Relaxed crystal structures

Pr3BiO6 (R-3), relaxed in HSE06:
{"group": "R-3", "cell": {"a": 10.136, "c": 11.857}, "sites": [["Pr", "18f", 0.0388, 0.2652, 0.2092], ["Bi", "3a", 0, 0, 0], ["Bi", "3b", 0, 0, 0.5], ["O", "18f", 0.0268, 0.2198, 0.4048], ["O", "18f", 0.028, 0.1869, 0.8697]]}

Pr3BiO6 (Ia-3), relaxed in HSE06:
{"group": "Ia-3", "cell": {"a": 11.199}, "sites": [["Bi", "8b", 0.25, 0.25, 0.25], ["Pr", "24d", 0.9679, 0, 0.25], ["O", "48e", 0.3899, 0.1505, 0.3788]]}
